Relaxed point defects in Cu2Al2Si5Se6S4 (C2)

Each is one defect in a periodic cell, named by the atoms that it adds and removes. Nearby atoms may have rearranged, and its site needn't be the most stable one. Unless it was free, the lattice is the bulk crystal's, which may come from another functional.

One Al vacancy (Al5Cu6S12Se18Si15, charge +1, atomic moments summing to 1.5 μB), loosely relaxed in r2SCAN+rVV10:
56
Lattice="0 10.4149 0 -8.0013 0 -7.9577 -8.0096 5.2074 7.9504" pbc="T T T"
Si -6.651 1.236 -6.477
Se -7.929 7.637 -5.466
Se -8.067 2.609 -5.301
S -5.449 10.382 -5.212
Cu -9.308 6.394 -3.962
Al -11.868 9.078 -4.036
Cu -3.923 1.129 -3.854
Al -6.527 3.828 -3.937
Al -6.828 9.094 -3.939
Cu -9.343 11.468 -3.949
S -7.898 5.123 -2.669
S -2.78 5.122 -2.586
Se -5.294 7.836 -2.59
Se -10.635 13.019 -2.588
S -13.205 5.215 -2.527
Se -10.741 7.638 -2.494
S -8.053 10.319 -2.482
S -2.664 10.392 -2.46
Se -5.367 2.371 -2.41
Si -12.11 11.63 -1.524
Si -6.712 6.455 -1.44
Si -3.945 3.821 -1.322
Si -9.314 9.005 -1.342
Se -13.709 12.702 -0.256
Se -2.56 2.63 0.016
Si -5.374 5.166 0.049
Se -8.106 7.571 -0.008
Se -2.592 7.623 -0.018
Si -10.735 10.382 -0.008
Se -13.338 7.655 0.051
Se -8.034 12.932 0.084
Si -1.367 8.994 1.337
Si -3.947 6.471 1.431
Si -12.064 8.989 1.386
Si -6.677 3.718 1.46
Si -9.426 11.727 1.472
Se -5.129 12.765 2.418
Se -10.63 7.605 2.506
Se -5.407 7.858 2.535
S -2.597 10.312 2.515
S -13.311 10.288 2.575
Se -10.799 13.124 2.583
S -2.746 5.187 2.681
S -8.174 10.419 2.673
S -7.862 4.684 3.067
Cu -11.963 11.589 3.858
Cu -6.658 11.66 3.906
Al -4.093 3.881 3.959
Cu -6.568 6.325 3.955
Al -9.482 9.094 3.974
Se -8.018 13.484 4.709
S -5.297 10.334 5.179
Se -7.941 7.846 5.297
Si -6.608 14.368 6.425
Si -9.399 6.51 6.495
Si -8.019 15.604 7.917

One Al vacancy (Al5Cu6S12Se18Si15, charge -1, atomic moments summing to 1.5 μB), loosely relaxed in r2SCAN+rVV10:
56
Lattice="0 10.4149 0 -8.0013 0 -7.9577 -8.0096 5.2074 7.9504" pbc="T T T"
Si -6.647 1.247 -6.472
Se -7.956 7.639 -5.471
Se -8.036 2.651 -5.301
S -5.431 10.398 -5.218
Cu -9.34 6.391 -3.969
Al -11.897 9.101 -4
Al -6.808 9.093 -3.977
Cu -9.36 11.511 -3.99
Al -6.476 3.858 -3.942
S -7.875 5.149 -2.702
S -13.262 10.409 -2.72
Se -10.63 2.654 -2.631
S -13.411 5.116 -2.554
S -2.726 5.145 -2.599
Se -5.265 7.857 -2.633
S -8.066 10.321 -2.553
Se -10.754 7.65 -2.489
S -2.549 10.314 -2.535
Se -5.327 2.407 -2.438
Si -6.671 6.466 -1.474
Si -12.035 11.684 -1.468
Si -3.904 3.85 -1.352
Si -9.295 9.015 -1.366
Se -8.065 7.6 -0.051
Se -13.404 12.852 -0.071
Se -2.561 2.616 -0.006
Si -5.341 5.162 0.003
Se -2.634 7.609 0.033
Si -10.675 10.383 0.004
Si -0.008 10.395 0.002
Se -7.921 12.766 0.007
Se -13.311 7.647 0.054
Si -1.394 9.014 1.349
Si -6.777 3.819 1.36
Si -12.035 9 1.385
Si -3.997 6.466 1.471
Si -9.355 11.735 1.469
Se -5.281 12.821 2.44
S -8.047 5.007 2.48
Se -10.603 7.606 2.49
S -2.644 10.322 2.522
Se -5.438 7.839 2.613
S -13.269 10.318 2.564
Se -10.676 13.169 2.557
S -2.809 5.167 2.72
S -8.135 10.417 2.699
Cu -6.736 6.168 3.845
Cu -11.899 11.627 3.836
Al -4.205 3.866 3.968
Al -9.458 9.092 3.971
Cu -6.725 11.741 4.046
Cu -11.88 6.322 4.088
Se -7.946 7.801 5.28
Se -8.177 12.958 5.409
Si -9.404 6.456 6.482
Si -6.708 14.203 6.535

One Al vacancy (Al5Cu6S12Se18Si15, charge -3), relaxed in r2SCAN+rVV10:
56
Lattice="0 10.4149 0 -8.0013 0 -7.9577 -8.0096 5.2074 7.9504" pbc="T T T"
Si -6.667 1.238 -6.503
Se -7.943 7.628 -5.497
Se -8.042 2.653 -5.321
S -5.451 10.405 -5.229
Al -6.481 3.866 -3.96
Cu -9.341 6.395 -3.995
Al -11.867 9.125 -3.985
Al -6.802 9.08 -3.992
Cu -9.336 11.507 -4.002
Cu -3.96 1.169 -3.881
Se -10.612 2.652 -2.673
S -7.885 5.159 -2.723
S -13.208 10.409 -2.691
S -2.726 5.136 -2.607
Se -5.272 7.831 -2.646
S -8.049 10.311 -2.563
S -13.398 5.113 -2.537
Se -10.731 7.646 -2.5
Se -5.381 2.449 -2.419
Si -6.672 6.45 -1.473
Si -3.9 3.856 -1.353
Si -9.296 9.024 -1.36
Si -11.986 11.693 -1.443
Se -8.072 7.597 -0.057
Se -2.582 2.587 -0.015
Si -5.34 5.147 0.007
Se -13.3 7.614 0.028
Se -2.627 7.592 0.027
Si -10.637 10.4 0.032
Se -13.25 12.952 -0.042
Se -7.954 12.785 0.052
Si -1.375 9.009 1.317
Si -6.794 3.861 1.388
Si -12.044 9.005 1.359
Si -4.022 6.488 1.471
Si -9.383 11.759 1.546
S -7.994 5.111 2.46
Se -10.638 7.62 2.499
S -13.32 10.3 2.511
S -2.613 10.313 2.509
Se -5.317 12.833 2.464
Se -5.409 7.884 2.638
S -2.83 5.179 2.713
S -8.113 10.373 2.683
Se -10.666 13.117 2.674
Cu -6.692 6.208 3.903
Cu -11.976 11.541 3.859
Al -4.231 3.874 3.967
Al -9.443 9.091 3.97
Cu -6.742 11.66 4.056
Se -7.959 7.799 5.305
S -10.612 15.542 5.351
Se -8.148 12.925 5.462
Si -9.451 6.413 6.44
Si -6.698 14.14 6.524
Si -8.013 15.581 7.904

One Al vacancy (Al5Cu6S12Se18Si15, charge -2, atomic moments summing to 0.7 μB), relaxed in r2SCAN+rVV10:
56
Lattice="0 10.4149 0 -8.0013 0 -7.9577 -8.0096 5.2074 7.9504" pbc="T T T"
Si -6.649 1.239 -6.478
Se -7.951 7.633 -5.48
Se -8.043 2.636 -5.302
S -5.438 10.398 -5.211
Cu -9.344 6.392 -3.98
Al -11.879 9.115 -4.005
Al -6.807 9.083 -3.977
Cu -9.353 11.499 -3.982
Cu -3.897 1.14 -3.866
Al -6.482 3.846 -3.943
S -7.883 5.148 -2.716
S -13.242 10.412 -2.719
Se -10.624 2.654 -2.647
S -2.723 5.146 -2.611
Se -5.273 7.836 -2.636
S -13.395 5.117 -2.549
Se -10.754 7.645 -2.5
S -8.061 10.307 -2.547
Se -5.341 2.424 -2.419
Si -6.676 6.45 -1.473
Si -12.016 11.684 -1.461
Si -3.892 3.86 -1.353
Si -9.31 9.013 -1.36
Se -8.086 7.584 -0.058
Se -13.37 12.876 -0.067
Se -2.546 2.625 -0.01
Si -5.335 5.153 -0.001
Se -13.299 7.615 0.04
Se -2.621 7.602 0.03
Si -10.669 10.385 0.021
Se -7.951 12.789 0.033
Si -1.383 9.015 1.337
Si -6.788 3.853 1.374
Si -12.045 8.991 1.38
Si -4.007 6.476 1.467
Si -9.386 11.754 1.502
Se -5.291 12.823 2.435
S -8.001 5.044 2.503
Se -10.609 7.611 2.497
S -13.31 10.289 2.539
S -2.628 10.328 2.511
Se -5.416 7.87 2.612
Se -10.71 13.128 2.606
S -2.818 5.171 2.714
S -8.128 10.411 2.685
Cu -11.956 11.567 3.849
Cu -6.692 6.211 3.876
Al -4.218 3.864 3.959
Al -9.444 9.097 3.967
Cu -6.72 11.729 4.049
Se -7.936 7.816 5.288
Se -8.163 12.949 5.407
S -10.565 15.537 5.4
Si -9.41 6.455 6.462
Si -6.702 14.198 6.519
Si -8.015 15.602 7.934

One Si vacancy (Al6Cu6S12Se18Si14, charge +2), relaxed in r2SCAN+rVV10:
56
Lattice="0 10.4149 0 -8.0013 0 -7.9577 -8.0096 5.2074 7.9504" pbc="T T T"
Se -8.125 8.031 -6.11
Se -7.839 2.471 -5.493
Cu -9.225 6.749 -4.375
Al -7.008 8.962 -4.182
Cu -4.183 1.229 -4.111
Al -6.53 3.996 -4.11
Al -11.881 9.165 -4.066
Al -11.923 4.027 -4.041
Cu -9.247 11.531 -4.046
Cu -3.957 6.186 -3.922
S -8.007 5.29 -3.014
Se -5.428 7.749 -2.811
Se -10.41 2.731 -2.653
Se -10.67 7.676 -2.659
S -2.866 10.304 -2.715
S -13.338 5.082 -2.589
S -7.991 10.285 -2.641
S -13.103 10.425 -2.596
Se -5.52 2.505 -2.538
S -2.71 5.081 -2.38
Si -6.798 6.399 -1.591
Si -9.233 8.993 -1.45
Si -11.757 11.701 -1.453
Si -4.045 3.787 -1.314
Si -1.762 0.873 -1.109
Se -13.251 12.854 -0.173
Se -8.105 7.541 -0.112
Se -3.166 7.984 -0.124
Si -5.462 5.171 -0.018
Si -10.452 10.362 0.035
Se -3.067 2.293 0.103
Se -12.934 7.434 0.125
Se -7.833 12.691 0.181
Si -1.77 9.478 0.922
Si -4.156 6.589 1.413
Si -11.853 9.029 1.371
Si -6.769 3.83 1.46
Si -9.157 11.559 1.651
Si -13.845 6.733 2.054
S -13.19 10.339 2.426
S -2.742 5.326 2.471
S -2.743 10.552 2.512
S -8.051 5.128 2.606
Se -10.483 7.669 2.643
Se -10.688 12.932 2.645
S -13.306 15.222 2.592
Se -5.54 7.877 2.721
Se -5.323 12.929 2.684
S -8.001 10.378 3.098
Al -9.336 14.335 4.017
Cu -6.791 6.285 4.109
Al -9.374 8.956 4.344
Cu -6.693 11.855 4.37
Se -8.097 7.447 5.83
Se -8.327 13.032 5.814
Si -6.174 13.635 5.893

One Si vacancy (Al6Cu6S12Se18Si14, charge +4), loosely relaxed in r2SCAN+rVV10:
56
Lattice="0 10.4149 0 -8.0013 0 -7.9577 -8.0096 5.2074 7.9504" pbc="T T T"
Si -5.943 1.558 -5.882
Si -9.754 8.449 -5.883
Se -7.654 7.741 -5.707
Se -7.93 2.463 -5.396
S -10.566 10.303 -5.316
Cu -9.317 6.698 -4.266
Cu -4.086 1.304 -4.062
Al -6.592 4.032 -4.08
Al -6.731 9.05 -3.875
Al -11.994 9.152 -3.944
Cu -9.247 11.466 -3.91
S -8.033 5.299 -2.882
S -2.798 10.237 -2.763
Se -10.505 2.68 -2.654
Se -5.494 2.553 -2.551
Se -10.737 7.64 -2.568
S -13.258 10.417 -2.574
Se -5.251 7.772 -2.536
S -7.966 10.288 -2.484
S -2.704 5.181 -2.442
Si -6.786 6.433 -1.494
Si -11.877 11.687 -1.47
Si -4.022 3.868 -1.368
Si -9.263 8.971 -1.377
Se -13.311 12.925 -0.193
Se -2.9 2.273 -0.11
Si -5.445 5.15 -0.01
Se -8.125 7.545 -0.034
Si -10.561 10.378 -0.005
Se -7.915 12.796 0.015
Se -13.098 7.485 0.131
Se -2.712 7.736 0.18
Si -11.976 9.085 1.345
Si -6.75 3.763 1.374
Si -4.137 6.481 1.445
Si -9.225 11.662 1.482
S -13.276 10.39 2.45
S -8.026 5.099 2.481
S -2.756 5.208 2.537
Se -10.524 7.76 2.544
Se -10.76 12.99 2.535
Se -5.505 7.892 2.63
Se -5.28 12.844 2.558
S -13.251 15.321 2.661
S -7.984 10.513 2.862
Al -4.01 3.942 3.918
Cu -6.744 6.273 3.915
Al -9.286 14.29 3.857
Cu -11.995 11.474 3.98
Al -9.423 9.24 4.059
Cu -6.711 11.917 4.261
S -5.418 5.094 5.308
Se -8.035 7.703 5.406
Se -8.368 12.988 5.694
Si -6.26 13.669 5.88
Si -9.96 6.751 5.971

One Si vacancy (Al6Cu6S12Se18Si14, charge -2), loosely relaxed in r2SCAN+rVV10:
56
Lattice="0 10.4149 0 -8.0013 0 -7.9577 -8.0096 5.2074 7.9504" pbc="T T T"
Se -7.948 2.444 -5.585
Se -7.907 7.572 -5.557
S -5.375 10.278 -5.327
Al -6.509 3.723 -4.106
Al -6.825 9.059 -4.064
Al -11.829 9.186 -4.088
Cu -9.374 11.548 -4.099
Cu -9.323 6.385 -4.041
S -7.869 5.068 -2.827
Se -10.637 2.693 -2.694
Se -5.31 7.826 -2.651
S -13.168 10.451 -2.748
Se -10.709 7.699 -2.58
S -8.055 10.333 -2.638
Se -5.413 2.353 -2.48
S -2.798 5.104 -2.521
S -13.609 5.258 -2.229
Si -6.675 6.352 -1.551
Si -9.259 9.021 -1.416
Si -12.002 11.752 -1.397
Si -3.951 3.723 -1.347
Se -2.656 2.319 -0.069
Se -13.092 7.544 -0.059
Se -8.071 7.513 -0.147
Si -5.339 5.113 0.016
Se -2.619 7.455 0.008
Si -10.612 10.395 -0.033
Se -13.229 12.768 0.059
Se -7.966 12.862 0.086
Si -1.259 8.944 1.131
Si -14.509 6.215 1.167
Si -12.015 9.022 1.309
Si -6.745 3.831 1.442
Si -4.028 6.471 1.501
Si -9.333 11.701 1.51
S -2.522 10.269 2.352
Se -10.557 7.69 2.473
S -13.295 10.259 2.507
S -7.96 5.135 2.621
Se -5.433 7.925 2.576
Se -5.339 12.951 2.671
Se -10.715 13.099 2.667
S -2.938 5.175 2.825
S -8.12 10.562 2.894
Cu -12.042 6.436 3.874
Cu -12.033 11.504 3.926
Cu -6.573 6.331 4.032
Al -9.499 9.155 4.013
Al -9.148 14.249 4.094
Al -4.39 4.082 4.285
Cu -6.766 11.878 4.286
S -10.601 5.216 5.162
Se -7.946 7.93 5.319
Se -8.081 13.172 5.891
Si -9.278 6.391 6.374
Si -7.722 15.216 7.364

One Si vacancy (Al6Cu6S12Se18Si14, charge -4), loosely relaxed in r2SCAN+rVV10:
56
Lattice="0 10.4149 0 -8.0013 0 -7.9577 -8.0096 5.2074 7.9504" pbc="T T T"
Si -8.967 9.402 -6.97
Si -6.951 0.916 -6.723
Se -7.95 7.694 -5.539
Se -8.064 2.622 -5.357
S -5.507 10.398 -5.256
Al -11.771 9.172 -4.087
Al -6.537 3.808 -4.027
Cu -9.313 6.47 -4.034
Al -6.816 9.064 -4.035
Cu -9.364 11.526 -4.007
S -7.863 5.178 -2.75
S -13.185 10.382 -2.757
Se -10.638 2.669 -2.626
S -2.725 5.092 -2.564
Se -5.26 7.879 -2.609
S -8.057 10.318 -2.56
Se -5.385 2.416 -2.465
S -13.459 5.133 -2.451
Se -10.743 7.663 -2.512
Si -6.648 6.446 -1.495
Si -9.3 9.025 -1.391
Si -12.074 11.723 -1.448
Si -3.895 3.757 -1.334
Si -14.996 14.578 -0.985
Se -2.643 2.381 -0.055
Se -8.048 7.598 -0.074
Si -5.295 5.169 0.004
Se -13.384 7.583 0.033
Se -2.563 7.641 0.036
Si -10.716 10.364 -0.015
Se -13.419 12.819 -0.04
Se -7.958 12.823 0.063
Si -12.129 8.951 1.315
Si -6.704 3.822 1.384
Si -3.922 6.54 1.424
Si -9.367 11.664 1.473
S -2.545 10.336 2.44
Se -10.628 7.627 2.453
Se -5.27 12.87 2.51
S -7.947 5.108 2.56
Se -5.374 7.887 2.606
S -13.282 10.292 2.552
Se -10.742 13.097 2.6
S -2.834 5.196 2.741
S -8.158 10.398 2.728
Cu -6.632 6.325 3.99
Cu -12.01 6.36 3.963
Al -9.476 9.023 4.009
Cu -12.005 11.532 3.962
Cu -6.698 11.666 4.021
Al -9.185 14.269 4.034
Al -4.236 3.969 4.072
S -10.52 5.177 5.24
Se -7.958 7.821 5.339
Se -8.05 12.897 5.54
Si -9.089 6.139 6.709

One Si vacancy (Al6Cu6S12Se18Si14, charge +1, atomic moments summing to 0.6 μB), relaxed in r2SCAN+rVV10:
56
Lattice="0 10.4149 0 -8.0013 0 -7.9577 -8.0096 5.2074 7.9504" pbc="T T T"
Se -8.147 8.019 -6.097
Se -7.875 2.467 -5.525
Cu -9.235 6.721 -4.368
Al -6.984 8.989 -4.216
Cu -4.173 1.251 -4.091
Al -6.542 3.936 -4.132
Cu -9.259 11.534 -4.054
Al -11.887 9.169 -4.045
Cu -3.96 6.173 -3.935
S -7.998 5.265 -3.025
Se -5.435 7.74 -2.834
Se -10.438 2.722 -2.665
Se -10.66 7.678 -2.659
S -7.988 10.289 -2.658
S -2.846 10.307 -2.713
S -13.316 5.137 -2.563
S -13.109 10.412 -2.57
Se -5.533 2.496 -2.503
S -2.719 5.076 -2.382
Si -6.793 6.386 -1.613
Si -9.226 9.002 -1.458
Si -11.78 11.713 -1.427
Si -4.054 3.784 -1.309
Si -1.754 0.864 -1.109
Se -8.097 7.534 -0.133
Se -3.187 7.99 -0.124
Se -13.211 12.91 -0.123
Si -5.466 5.175 -0.019
Si -10.461 10.354 0.034
Se -3.065 2.287 0.101
Se -12.955 7.427 0.085
Se -7.849 12.681 0.183
Si -1.775 9.466 0.928
Si -11.866 8.992 1.349
Si -4.173 6.601 1.415
Si -6.772 3.826 1.451
Si -9.172 11.546 1.657
Si -13.801 6.801 2.09
S -13.189 10.305 2.429
S -2.769 5.326 2.472
S -2.756 10.543 2.515
S -8.046 5.121 2.608
Se -10.469 7.659 2.626
S -13.299 15.234 2.583
Se -5.548 7.891 2.731
Se -10.676 12.935 2.667
Se -5.32 12.937 2.657
S -8.015 10.378 3.106
Al -3.962 4.04 3.933
Al -9.304 14.324 4.046
Cu -6.788 6.288 4.108
Al -9.392 8.954 4.326
Cu -6.662 11.858 4.369
Se -8.108 7.453 5.813
Se -8.28 13.076 5.839
Si -6.085 13.633 5.881

One Si vacancy (Al6Cu6S12Se18Si14, charge +3, atomic moments summing to 0.5 μB), loosely relaxed in r2SCAN+rVV10:
56
Lattice="0 10.4149 0 -8.0013 0 -7.9577 -8.0096 5.2074 7.9504" pbc="T T T"
Si -9.772 8.43 -5.889
Si -5.892 1.573 -5.822
Se -7.668 7.73 -5.703
Se -7.916 2.458 -5.383
S -10.567 10.295 -5.326
Cu -9.339 6.686 -4.264
Al -6.588 4.013 -4.064
Al -6.735 9.045 -3.887
Al -11.984 9.151 -3.941
Cu -9.248 11.458 -3.918
S -8.032 5.298 -2.879
S -2.799 10.26 -2.759
Se -10.508 2.673 -2.668
Se -10.743 7.638 -2.552
S -13.251 10.41 -2.565
Se -5.492 2.544 -2.527
Se -5.257 7.774 -2.54
S -7.97 10.281 -2.487
S -2.71 5.179 -2.445
Si -6.781 6.428 -1.495
Si -11.873 11.689 -1.463
Si -9.268 8.974 -1.369
Si -3.976 3.831 -1.338
Se -13.308 12.937 -0.203
Se -2.839 2.302 -0.068
Si -5.437 5.135 -0.027
Se -8.123 7.543 -0.036
Si -10.562 10.382 0.007
Se -7.915 12.785 0.034
Se -13.126 7.495 0.144
Se -2.703 7.722 0.155
Si -11.981 9.082 1.341
Si -6.748 3.771 1.375
Si -4.135 6.477 1.426
Si -9.228 11.653 1.506
S -8.019 5.099 2.49
S -2.762 5.199 2.53
Se -10.52 7.761 2.522
S -13.278 10.381 2.461
Se -5.282 12.832 2.548
Se -10.756 12.992 2.546
Se -5.486 7.893 2.62
S -13.282 15.274 2.625
S -8.004 10.499 2.884
Al -4.021 3.934 3.908
Cu -6.73 6.292 3.908
Cu -12.124 6.544 3.853
Al -9.32 14.336 3.88
Cu -11.998 11.472 3.983
Al -9.398 9.175 4.119
Cu -6.706 11.908 4.259
S -5.413 5.094 5.292
Se -7.975 7.703 5.439
Se -8.373 13.003 5.677
Si -10.077 6.935 5.831
Si -6.254 13.662 5.853

One Si vacancy (Al6Cu6S12Se18Si14, charge -3, atomic moments summing to 0.6 μB), loosely relaxed in r2SCAN+rVV10:
56
Lattice="0 10.4149 0 -8.0013 0 -7.9577 -8.0096 5.2074 7.9504" pbc="T T T"
Si -6.853 0.896 -6.655
Se -8.006 7.761 -5.609
Se -8.043 2.592 -5.378
S -5.451 10.357 -5.22
Cu -9.316 6.493 -4.078
Cu -4.001 1.18 -3.97
Al -6.532 3.812 -4.046
Al -11.85 9.148 -4.008
Al -6.829 9.051 -4.039
Cu -9.326 11.56 -3.958
S -7.885 5.182 -2.805
S -13.212 10.397 -2.665
Se -10.603 2.7 -2.608
S -13.359 5.212 -2.576
Se -5.282 7.837 -2.643
S -8.043 10.301 -2.55
Se -5.399 2.424 -2.463
S -2.702 5.082 -2.521
Se -10.742 7.639 -2.511
Si -6.674 6.421 -1.517
Si -9.298 9.009 -1.394
Si -12.047 11.763 -1.429
Si -3.894 3.738 -1.323
Si -14.791 14.646 -1.178
Se -2.673 2.297 -0.059
Se -8.064 7.566 -0.079
Si -5.306 5.16 -0.004
Se -2.656 7.771 0.029
Si -10.7 10.361 -0.01
Se -13.361 12.968 -0.049
Se -13.346 7.538 0.056
Se -7.934 12.773 0.071
Si -1.236 9.454 1.139
Si -12.107 8.944 1.325
Si -6.705 3.803 1.379
Si -3.966 6.569 1.416
Si -9.337 11.628 1.496
S -7.96 5.095 2.533
Se -10.612 7.62 2.467
S -13.281 10.295 2.529
Se -5.268 12.854 2.509
Se -5.413 7.922 2.59
S -2.651 10.416 2.57
Se -10.726 13.047 2.617
S -2.804 5.215 2.658
S -8.134 10.375 2.774
Cu -6.672 6.352 3.937
Al -4.157 3.949 3.999
Al -9.47 9.007 4.039
Cu -11.99 11.481 3.979
Cu -6.681 11.655 4.046
Al -9.179 14.255 4.011
S -10.566 15.535 5.211
Se -7.981 7.762 5.379
Se -7.996 12.954 5.564
Si -9.169 6.059 6.665

One Si vacancy (Al6Cu6S12Se18Si14, charge -5, atomic moments summing to 0.4 μB), loosely relaxed in r2SCAN+rVV10:
56
Lattice="0 10.4149 0 -8.0013 0 -7.9577 -8.0096 5.2074 7.9504" pbc="T T T"
Si -8.915 9.454 -6.959
Si -6.996 0.866 -6.725
Se -7.95 7.696 -5.538
Se -8.064 2.613 -5.363
S -5.525 10.39 -5.249
Al -11.761 9.179 -4.09
Cu -3.999 1.144 -3.975
Al -6.532 3.794 -4.026
Cu -4.004 6.316 -3.983
Cu -9.315 6.469 -4.031
Al -6.831 9.061 -4.023
Cu -9.364 11.537 -3.992
S -7.855 5.174 -2.754
S -13.174 10.387 -2.76
Se -10.642 2.675 -2.623
S -2.731 5.09 -2.555
Se -5.271 7.875 -2.604
Se -5.382 2.413 -2.456
S -13.47 5.153 -2.465
Se -10.748 7.663 -2.514
S -8.068 10.312 -2.546
Si -6.64 6.429 -1.478
Si -9.323 9.03 -1.369
Si -12.077 11.732 -1.427
Si -3.892 3.754 -1.304
Se -2.617 2.349 -0.103
Se -8.054 7.592 -0.084
Se -13.412 12.854 -0.07
Si -5.292 5.174 0.006
Se -2.545 7.656 0.048
Si -10.726 10.379 -0.009
Se -13.383 7.564 0.066
Se -7.962 12.812 0.062
Si -12.131 8.959 1.306
Si -6.701 3.826 1.366
Si -3.917 6.552 1.406
Si -9.373 11.655 1.472
S -2.53 10.345 2.445
Se -10.637 7.634 2.463
Se -5.266 12.881 2.505
S -7.943 5.102 2.552
Se -5.365 7.913 2.585
S -13.291 10.289 2.553
Se -10.747 13.088 2.601
S -2.842 5.206 2.741
S -8.166 10.397 2.745
Cu -6.613 6.334 3.951
Al -9.479 9.016 4.032
Cu -6.689 11.667 4.016
Al -9.175 14.254 4.024
Al -4.244 3.978 4.076
S -10.501 5.154 5.237
Se -7.948 7.802 5.335
Se -8.042 12.898 5.538
Si -9.016 6.049 6.699
Si -7.097 14.679 6.939

One Se vacancy (Al6Cu6S12Se17Si15, charge +2), loosely relaxed in r2SCAN+rVV10:
56
Lattice="0 10.4149 0 -8.0013 0 -7.9577 -8.0096 5.2074 7.9504" pbc="T T T"
Si -6.6 1.261 -6.487
Se -7.977 7.643 -5.552
Se -8.095 2.622 -5.407
S -5.413 10.389 -5.226
Al -6.604 3.838 -3.995
Cu -9.357 6.397 -4.034
Al -11.872 9.104 -3.997
Al -6.855 9.097 -4.028
Cu -9.341 11.474 -4.017
Cu -4.001 6.102 -3.688
Se -10.608 2.645 -2.678
S -7.948 5.151 -2.713
S -13.228 10.391 -2.725
Se -5.337 7.84 -2.623
S -8.037 10.336 -2.554
S -13.357 5.045 -2.511
Se -10.731 7.641 -2.515
Se -5.307 2.466 -2.436
S -2.431 5.112 -2.372
Si -4.318 4.38 -1.825
Si -6.809 6.509 -1.465
Si -11.989 11.665 -1.504
Si -9.307 9.034 -1.397
Si -14.541 14.114 -1.303
Si -5.451 5.279 0.013
Se -13.265 7.633 0.032
Se -8.115 7.659 -0.033
Se -2.783 7.731 0.028
Si -10.673 10.381 -0.025
Se -13.286 12.77 0.003
Se -8.162 13.01 0.036
Si -15.907 15.514 0.008
Si -1.441 9.04 1.334
Si -6.762 3.81 1.361
Si -12.046 9.021 1.359
Si -4.045 6.507 1.482
Si -9.365 11.687 1.462
Se -5.264 12.831 2.36
Se -10.577 7.634 2.459
S -2.673 10.356 2.49
S -7.981 5.082 2.638
S -2.803 5.171 2.617
S -13.264 10.287 2.621
S -8.08 10.409 2.626
Se -5.496 7.773 2.749
Se -10.819 12.915 2.786
Al -4.146 3.859 3.91
Al -9.434 9.119 3.885
Cu -6.639 11.652 3.927
Cu -11.966 6.444 3.972
Al -9.195 14.169 4.017
Cu -6.848 6.305 4.253
S -10.454 5.244 5.25
Se -7.878 8.137 5.481
Se -8.024 12.764 5.54
Si -8.679 6.124 5.985

One Se vacancy (Al6Cu6S12Se17Si15, charge -2), loosely relaxed in r2SCAN+rVV10:
56
Lattice="0 10.4149 0 -8.0013 0 -7.9577 -8.0096 5.2074 7.9504" pbc="T T T"
Si -6.696 1.26 -6.521
Se -7.953 7.641 -5.492
Se -8.029 2.689 -5.321
S -5.47 10.391 -5.288
Cu -4.02 1.174 -3.969
Cu -9.326 6.373 -3.995
Al -11.851 9.113 -4.038
Al -6.813 9.101 -3.994
Cu -9.334 11.535 -4.025
Al -6.42 3.801 -3.862
Se -10.622 2.661 -2.661
S -7.863 5.149 -2.707
S -13.214 10.39 -2.745
S -13.387 5.119 -2.574
Se -5.291 7.853 -2.635
S -8.069 10.34 -2.57
S -2.705 5.093 -2.489
Se -10.735 7.649 -2.525
Se -5.295 2.389 -2.348
Si -12.017 11.682 -1.49
Si -1.611 1.402 -1.373
Si -6.692 6.468 -1.442
Si -9.319 9.044 -1.391
Si -14.642 14.264 -1.354
Si -3.671 3.634 -1.053
Si -5.326 5.162 -0.077
Se -8.08 7.676 -0.069
Se -13.361 12.838 -0.063
Se -13.309 7.647 0.031
Se -2.627 7.637 0.016
Si -10.693 10.379 -0.012
Se -7.984 12.847 0.012
Si -6.715 3.852 1.303
Si -1.368 9.032 1.314
Si -4.04 6.477 1.416
Si -12.055 9.002 1.385
Si -9.334 11.686 1.448
Se -5.261 12.849 2.393
S -7.957 5.106 2.532
Se -10.61 7.644 2.501
S -2.619 10.354 2.484
Se -5.414 7.893 2.587
S -13.285 10.288 2.587
Se -10.736 13.062 2.6
S -2.813 5.191 2.667
S -8.137 10.384 2.68
Al -4.173 3.888 3.928
Cu -6.673 6.326 3.948
Cu -6.659 11.639 3.922
Al -9.48 9.115 4.044
Cu -11.966 11.487 3.996
Al -9.199 14.294 3.978
S -10.583 15.513 5.216
Se -7.97 7.806 5.327
Se -8.037 12.841 5.473
Si -8.067 5.235 7.88

One Se vacancy (Al6Cu6S12Se17Si15, charge +1, atomic moments summing to 0.5 μB), relaxed in r2SCAN+rVV10:
56
Lattice="0 10.4149 0 -8.0013 0 -7.9577 -8.0096 5.2074 7.9504" pbc="T T T"
Si -6.625 1.269 -6.491
Se -7.976 7.636 -5.531
Se -8.083 2.647 -5.388
S -5.437 10.384 -5.244
Al -6.555 3.83 -3.956
Cu -9.355 6.395 -4.012
Al -11.873 9.102 -3.997
Al -6.854 9.097 -4.016
Cu -9.338 11.488 -4.026
Cu -4.021 6.111 -3.711
Se -10.598 2.643 -2.674
S -7.922 5.16 -2.707
S -13.224 10.395 -2.722
Se -5.33 7.87 -2.616
S -8.05 10.342 -2.558
S -13.335 5.047 -2.501
Se -10.733 7.646 -2.506
Se -5.303 2.427 -2.424
S -2.428 5.097 -2.371
Si -4.382 4.426 -1.903
Si -6.78 6.514 -1.45
Si -11.989 11.672 -1.498
Si -9.307 9.039 -1.391
Si -14.55 14.138 -1.297
Si -5.426 5.261 0.009
Se -13.272 7.626 0.026
Se -8.113 7.666 -0.031
Se -2.757 7.711 0.039
Si -10.675 10.384 -0.02
Se -13.286 12.783 0.005
Se -8.121 12.967 0.034
Si -15.937 15.543 -0.002
Si -1.424 9.037 1.336
Si -6.748 3.811 1.352
Si -12.05 9.015 1.357
Si -4.045 6.499 1.488
Si -9.361 11.687 1.469
Se -5.261 12.83 2.376
Se -10.589 7.635 2.469
S -2.665 10.349 2.494
S -7.967 5.082 2.612
S -2.801 5.171 2.639
S -13.272 10.285 2.598
S -8.083 10.399 2.629
Se -5.482 7.777 2.746
Se -10.797 12.934 2.768
Al -4.145 3.857 3.924
Al -9.446 9.122 3.906
Cu -6.648 11.647 3.931
Cu -12 6.422 3.957
Al -9.203 14.213 4.021
Cu -6.848 6.274 4.251
S -10.505 5.231 5.242
Se -7.913 8.131 5.479
Se -8.023 12.786 5.53
Si -8.673 6.067 5.928
